Relaxed crystal structures

Rb2IrF6 (P-3m1), relaxed in PBE:
{"group": "P-3m1", "cell": {"a": 6.081, "c": 4.977}, "sites": [["Rb", "2d", "1/3", "2/3", 0.289], ["Ir", "1a", 0, 0, 0], ["F", "6i", 0.1558, 0.8442, 0.782]]}

Rb2MnF6 (P-3m1), relaxed in PBE:
{"group": "P-3m1", "cell": {"a": 5.945, "c": 4.989}, "sites": [["Rb", "2d", "1/3", "2/3", 0.2887], ["Mn", "1a", 0, 0, 0], ["F", "6i", 0.1473, 0.8527, 0.793]]}

Rb2MnCl6 (P-3m1), relaxed in PBE:
{"group": "P-3m1", "cell": {"a": 7.03, "c": 6.383}, "sites": [["Rb", "2d", "1/3", "2/3", 0.2168], ["Mn", "1a", 0, 0, 0], ["Cl", "6i", 0.1539, 0.8461, 0.7932]]}

Rb2RuF6 (P-3m1), relaxed in PBE:
{"group": "P-3m1", "cell": {"a": 6.068, "c": 4.996}, "sites": [["Rb", "2d", "1/3", "2/3", 0.2907], ["Ru", "1a", 0, 0, 0], ["F", "6i", 0.1538, 0.8462, 0.7825]]}

Tl2MnF6 (P-3m1), relaxed in PBE:
{"group": "P-3m1", "cell": {"a": 5.94, "c": 5.083}, "sites": [["Tl", "2d", "1/3", "2/3", 0.2843], ["Mn", "1a", 0, 0, 0], ["F", "6i", 0.1474, 0.8526, 0.7969]]}

Sr2VH6 (P-3m1), relaxed in PBE:
{"group": "P-3m1", "cell": {"a": 5.354, "c": 4.295}, "sites": [["Sr", "2d", "1/3", "2/3", 0.2672], ["V", "1a", 0, 0, 0], ["H", "6i", 0.1717, 0.8283, 0.7796]]}

Sr2TiH6 (P-3m1), relaxed in PBE:
{"group": "P-3m1", "cell": {"a": 5.537, "c": 4.158}, "sites": [["Sr", "2d", "1/3", "2/3", 0.2689], ["Ti", "1a", 0, 0, 0], ["H", "6i", 0.1757, 0.8243, 0.7756]]}

Ag2MnF6 (P-3m1), relaxed in PBE:
{"group": "P-3m1", "cell": {"a": 5.462, "c": 4.643}, "sites": [["Ag", "2d", "1/3", "2/3", 0.3406], ["Mn", "1a", 0, 0, 0], ["F", "6i", 0.1595, 0.8405, 0.7763]]}

Cu2MnF6 (P-3m1), relaxed in PBE:
{"group": "P-3m1", "cell": {"a": 6.015, "c": 6.211}, "sites": [["Cu", "2d", "1/3", "2/3", 0.1682], ["Mn", "1a", 0, 0, 0], ["F", "6i", 0.298, 1.149, 0.8251]]}

Rb2CrF6 (P-3m1), relaxed in PBE:
{"group": "P-3m1", "cell": {"a": 5.968, "c": 4.971}, "sites": [["Rb", "2d", "1/3", "2/3", 0.2926], ["Cr", "1a", 0, 0, 0], ["F", "6i", 0.1476, 0.8524, 0.7893]]}

Rb2MnI6 (P-3m1), relaxed in PBE:
{"group": "P-3m1", "cell": {"a": 7.982, "c": 7.662}, "sites": [["Rb", "2d", "1/3", "2/3", 0.1768], ["Mn", "1a", 0, 0, 0], ["I", "6i", 0.1591, 0.8409, 0.793]]}

Ba2NiF6 (P-3m1), relaxed in PBE:
{"group": "P-3m1", "cell": {"a": 5.818, "c": 4.568}, "sites": [["Ba", "2d", "1/3", "2/3", 0.2652], ["Ni", "1a", 0, 0, 0], ["F", "6i", 0.1719, 0.8281, 0.7686]]}
